Relaxed structures: Ag2ZnGeTe4

Shear strain was applied to Ag2ZnGeTe4 between [100] and [001]. The strain is the decrease of the right angle between them, in hundredths of a radian. Only the atoms relaxed in the strained cells.

Ag2ZnGeTe4 (I-4), +1.2% shear strain between [100] and [001], relaxed in r2SCAN:
8
Lattice="-3.1406 6.0304 -3.1774 3.2142 6.068 3.1774 3.1406 -6.0304 -3.1774" pbc="T T T"
Te 1.574 1.512 -4.648
Ge 0.017 3.025 -3.178
Ag 3.204 6.069 -3.162
Te 1.707 -1.485 -1.568
Te 1.487 4.544 -1.619
Ag 3.206 3.043 0.016
Zn 0.039 6.049 0.001
Te 1.66 7.565 1.448

Ag2ZnGeTe4 (I-4), +1.2% shear strain between [100] and [001], relaxed in PBEsol:
8
Lattice="-3.0938 6.0232 -3.1301 3.1664 6.0608 3.1301 3.0938 -6.0232 -3.1301" pbc="T T T"
Te 1.565 1.503 -4.611
Zn 3.132 0.019 -3.126
Ge 0.017 3.021 -3.13
Ag 3.16 6.061 -3.116
Te 1.647 -1.479 -1.56
Te 1.497 4.549 -1.582
Ag 3.154 3.04 0.014
Te 1.623 7.548 1.462

Ag2ZnGeTe4 (I-4), +2.4% shear strain between [100] and [001], relaxed in r2SCAN:
8
Lattice="-3.1038 6.0116 -3.1774 3.251 6.0868 3.1774 3.1038 -6.0116 -3.1774" pbc="T T T"
Te 1.584 1.52 -4.659
Ge 0.034 3.025 -3.179
Ag 3.23 6.089 -3.147
Te 1.696 -1.465 -1.572
Te 1.515 4.543 -1.624
Ag 3.234 3.062 0.033
Zn 0.078 6.047 0.002
Te 1.707 7.576 1.436

Ag2ZnGeTe4 (I-4), +2.4% shear strain between [100] and [001], relaxed in PBEsol:
8
Lattice="-3.0576 6.0045 -3.1301 3.2026 6.0796 3.1301 3.0576 -6.0045 -3.1301" pbc="T T T"
Te 1.576 1.511 -4.621
Zn 3.135 0.037 -3.122
Ge 0.033 3.022 -3.131
Ag 3.19 6.08 -3.101
Te 1.636 -1.462 -1.566
Te 1.524 4.551 -1.588
Ag 3.178 3.058 0.027
Te 1.67 7.559 1.452

Ag2ZnGeTe4 (I-4), +3.6% shear strain between [100] and [001], relaxed in r2SCAN:
8
Lattice="-3.067 5.9928 -3.1774 3.2878 6.1056 3.1774 3.067 -5.9928 -3.1774" pbc="T T T"
Te 1.594 1.527 -4.671
Ge 0.05 3.025 -3.181
Ag 3.255 6.108 -3.13
Te 1.685 -1.444 -1.578
Te 1.541 4.541 -1.628
Zn 0.118 6.048 0.003
Ag 3.262 3.079 0.051
Te 1.755 7.588 1.425

Ag2ZnGeTe4 (I-4), +3.6% shear strain between [100] and [001], relaxed in PBEsol:
8
Lattice="-3.0213 5.9857 -3.1301 3.2389 6.0984 3.1301 3.0213 -5.9857 -3.1301" pbc="T T T"
Te 1.587 1.519 -4.631
Zn 3.137 0.054 -3.118
Ge 0.05 3.022 -3.132
Ag 3.218 6.101 -3.085
Te 1.624 -1.444 -1.571
Te 1.55 4.552 -1.594
Ag 3.203 3.076 0.041
Te 1.717 7.57 1.441
